Relaxed surfaces of FePt (P4/nmm)

Miller indices refer to the conventional cell with roughly a = 2.8 Å, c = 6.9 Å. A slab's termination, or an adsorbate's site, needn't be the most stable one. Unless it was free, the lattice is the bulk crystal's, which may come from another functional.

A (001) slab (4 Fe and 4 Pt atoms, net moment 14.2 μB), relaxed in r2SCAN:
8
Lattice="2.8442 0 0 0 2.8442 0 0 0 25.8756" pbc="T T F"
Pt 2.133 2.133 7.11
Fe 0.711 0.711 8.676
Fe 2.133 2.133 10.272
Pt 0.711 0.711 11.891
Pt 2.133 2.133 13.985
Fe 0.711 0.711 15.603
Fe 2.133 2.133 17.2
Pt 0.711 0.711 18.765

A (001) slab with F added as an adsorbate (1 F, 20 Fe and 20 Pt atoms, net moment 71.4 μB), relaxed in r2SCAN with the first 20 atoms held:
41
Lattice="2.8442 5.6884 0 -5.6884 2.8442 0 0 0 25.8756" pbc="T T F"
Pt -3.555 2.133 5.86
Pt -0.711 2.133 5.86
Pt -3.555 4.977 5.86
Pt -0.711 4.977 5.86
Pt 2.133 4.977 5.86
Fe -4.977 3.555 7.426
Fe -2.133 3.555 7.426
Fe 0.711 3.555 7.426
Fe -2.133 6.399 7.426
Fe 0.711 6.399 7.426
Fe -3.555 2.133 9.022
Fe -0.711 2.133 9.022
Fe -3.555 4.977 9.022
Fe -0.711 4.977 9.022
Fe 2.133 4.977 9.022
Pt -4.977 3.555 10.641
Pt -2.133 3.555 10.641
Pt 0.711 3.555 10.641
Pt -2.133 6.399 10.641
Pt 0.711 6.399 10.641
Pt -3.556 2.135 12.734
Pt -0.704 2.133 12.74
Pt -3.562 4.977 12.74
Pt -0.711 4.975 12.734
Pt 2.133 4.977 12.73
Fe -2.133 3.555 14.345
Fe -2.133 6.402 14.342
Fe 0.711 6.397 14.342
Fe -4.982 3.547 14.369
Fe 0.715 3.564 14.369
Fe -3.582 2.13 15.942
Fe -0.734 2.136 15.915
Fe -3.532 4.974 15.915
Fe -0.684 4.981 15.942
Fe 2.133 4.977 15.961
Pt 0.719 3.549 17.495
Pt -4.985 3.561 17.495
Pt -2.133 3.555 17.489
Pt -2.12 6.375 17.507
Pt 0.698 6.424 17.507
F 0.711 2.133 19.183

A (001) slab with F added as an adsorbate (1 F, 20 Fe and 20 Pt atoms, net moment 71.4 μB), relaxed in r2SCAN with the first 20 atoms held:
41
Lattice="2.8442 5.6884 0 -5.6884 2.8442 0 0 0 25.8756" pbc="T T F"
Pt -3.555 2.133 5.86
Pt -0.711 2.133 5.86
Pt -3.555 4.977 5.86
Pt -0.711 4.977 5.86
Pt 2.133 4.977 5.86
Fe -4.977 3.555 7.426
Fe -2.133 3.555 7.426
Fe 0.711 3.555 7.426
Fe -2.133 6.399 7.426
Fe 0.711 6.399 7.426
Fe -3.555 2.133 9.022
Fe -0.711 2.133 9.022
Fe -3.555 4.977 9.022
Fe -0.711 4.977 9.022
Fe 2.133 4.977 9.022
Pt -4.977 3.555 10.641
Pt -2.133 3.555 10.641
Pt 0.711 3.555 10.641
Pt -2.133 6.399 10.641
Pt 0.711 6.399 10.641
Pt -3.551 2.129 12.733
Pt -0.714 2.129 12.733
Pt -3.555 4.977 12.741
Pt -0.707 4.982 12.733
Pt 2.129 4.981 12.733
Fe -4.98 3.549 14.346
Fe -2.127 3.553 14.345
Fe 0.705 3.558 14.346
Fe -2.13 6.405 14.345
Fe 0.711 6.399 14.392
Fe -3.542 2.13 15.939
Fe -0.714 2.12 15.939
Fe -3.555 4.977 15.918
Fe -0.708 4.99 15.939
Fe 2.121 4.98 15.939
Pt -4.948 3.546 17.493
Pt 0.702 3.526 17.493
Pt -2.123 3.584 17.494
Pt -2.162 6.409 17.494
Pt 0.712 6.399 17.505
F 0.717 6.397 19.475

A (001) slab (20 Fe and 20 Pt atoms, net moment 71.3 μB), relaxed in r2SCAN with the first 20 atoms held:
40
Lattice="2.8442 5.6884 0 -5.6884 2.8442 0 0 0 25.8756" pbc="T T F"
Pt -3.555 2.133 5.86
Pt -0.711 2.133 5.86
Pt -3.555 4.977 5.86
Pt -0.711 4.977 5.86
Pt 2.133 4.977 5.86
Fe -4.977 3.555 7.426
Fe -2.133 3.555 7.426
Fe 0.711 3.555 7.426
Fe -2.133 6.399 7.426
Fe 0.711 6.399 7.426
Fe -3.555 2.133 9.022
Fe -0.711 2.133 9.022
Fe -3.555 4.977 9.022
Fe -0.711 4.977 9.022
Fe 2.133 4.977 9.022
Pt -4.977 3.555 10.641
Pt -2.133 3.555 10.641
Pt 0.711 3.555 10.641
Pt -2.133 6.399 10.641
Pt 0.711 6.399 10.641
Pt -3.555 2.134 12.735
Pt -0.71 2.133 12.736
Pt -3.556 4.977 12.736
Pt -0.711 4.977 12.735
Pt 2.133 4.977 12.735
Fe -4.978 3.555 14.355
Fe -2.133 3.555 14.352
Fe 0.711 3.555 14.355
Fe -2.133 6.4 14.353
Fe 0.711 6.399 14.353
Fe -3.554 2.133 15.952
Fe -0.713 2.133 15.951
Fe -3.553 4.978 15.951
Fe -0.712 4.978 15.952
Fe 2.133 4.977 15.953
Pt -4.977 3.556 17.515
Pt -2.133 3.555 17.518
Pt 0.711 3.554 17.515
Pt -2.133 6.399 17.518
Pt 0.711 6.4 17.518
